Relaxed structures: I41/a BaWO4(001) on I4/mmm BaO2(001)

1 cell of BaWO4(001) on 2 of BaO2(001), with [010] along [110]; the film is strained by −4.4% and −4.4% in the plane and +4.3% along its normal. The learned potential PET-MAD placed the film on the substrate, for up to three pairs of terminations. DFT then relaxed up to 6 Å on each side of the interface, with the rest of the substrate held and the rest of the film rigid, and the same atoms of each slab alone.

The interface (18 Ba, 48 O and 6 W atoms), relaxed in r2SCAN+rVV10:
72
Lattice="3.7904 3.7904 0 -3.7904 3.7904 0 0 0 51.84" pbc="T T F"
O -0.004 3.781 6.606
O -0.004 7.572 6.606
Ba -1.901 5.672 7.365
Ba 1.89 5.672 7.365
O -0.006 3.783 8.1
O -0.006 7.573 8.1
O 1.892 1.897 10.003
O 1.892 5.687 10.003
Ba -0.003 3.784 10.745
Ba -0.003 7.574 10.745
O -1.895 1.895 11.482
O 1.895 1.895 11.482
O 0 0 13.398
O 0 3.79 13.398
Ba -1.895 1.895 14.143
Ba 1.895 1.895 14.143
O 0 0 14.888
O 0 3.79 14.888
O -1.895 1.895 16.805
O 1.895 1.895 16.805
Ba 0 0 17.55
Ba 0 3.79 17.55
O -1.895 1.895 18.295
O 1.895 1.895 18.295
O 0 0 20.211
O 0 3.79 20.211
Ba -1.889 1.908 20.958
Ba -1.9 5.677 20.961
O 0.023 3.806 21.69
O 3.767 3.779 21.69
O -1.945 5.616 23.593
O -1.852 1.983 23.709
Ba 0.054 3.833 24.349
Ba 3.74 3.779 24.354
O -1.937 5.589 25.08
O -1.833 2.017 25.193
O -0.472 7.016 27.044
O 0.519 3.815 27.102
Ba -1.833 2.775 27.816
W 1.856 3.107 28.037
O 1.381 1.471 28.572
O 2.066 4.263 29.371
O 0.342 6.21 29.981
O -0.474 3.405 30.18
Ba 0.21 1.021 31.129
W 0.153 4.818 31.084
O 1.581 4.508 32.127
O -1.209 5.288 32.125
O -0.313 2.611 33.341
O -3.104 3.394 33.338
W -1.71 3.001 34.371
Ba 2.081 3.002 34.37
O -1.322 4.398 35.402
O 1.69 5.395 35.403
O 0.575 2.503 36.613
O -0.203 7.29 36.615
W 0.186 1.107 37.645
Ba 0.184 4.896 37.648
O -1.209 1.498 38.677
O -2.21 4.508 38.679
O 0.686 3.394 39.89
O -0.313 6.401 39.893
Ba -1.71 3.003 40.924
W 2.08 3.001 40.92
O 2.497 4.389 41.947
O -2.133 5.405 41.948
O -0.26 3.455 43.174
O 0.622 6.336 43.17
W 0.182 4.896 44.139
Ba 0.183 1.105 44.234
O 1.553 4.48 45.169
O -1.187 5.316 45.169

The strained slab of I41/a BaWO4(001) alone (6 Ba, 24 O and 6 W atoms), relaxed in r2SCAN+rVV10:
36
Lattice="3.7904 3.7904 0 -3.7904 3.7904 0 0 0 32" pbc="T T F"
O 0.567 3.737 6.947
O -0.486 6.754 6.898
Ba -1.827 2.868 7.789
W 1.882 3.087 7.933
O 1.367 1.496 8.589
O 2.189 4.346 9.167
O 0.412 6.26 9.979
O -0.415 3.466 10.088
W 0.151 4.861 11.05
Ba 0.185 1.072 11.078
O 1.567 4.516 12.088
O -1.223 5.296 12.086
O -0.327 2.618 13.302
O -3.117 3.401 13.299
W -1.723 3.009 14.332
Ba 2.068 3.01 14.331
O -1.336 4.406 15.364
O 1.677 5.403 15.364
O 0.562 2.511 16.574
O -0.216 7.298 16.576
W 0.173 1.115 17.606
Ba 0.171 4.904 17.609
O -1.223 1.506 18.638
O -2.223 4.516 18.64
O 0.673 3.401 19.852
O -0.327 6.409 19.854
Ba -1.723 3.011 20.885
W 2.067 3.009 20.881
O 2.484 4.396 21.909
O -2.146 5.413 21.909
O -0.273 3.463 23.135
O 0.608 6.343 23.132
W 0.169 4.904 24.1
Ba 0.17 1.113 24.195
O 1.539 4.488 25.13
O -1.2 5.324 25.13
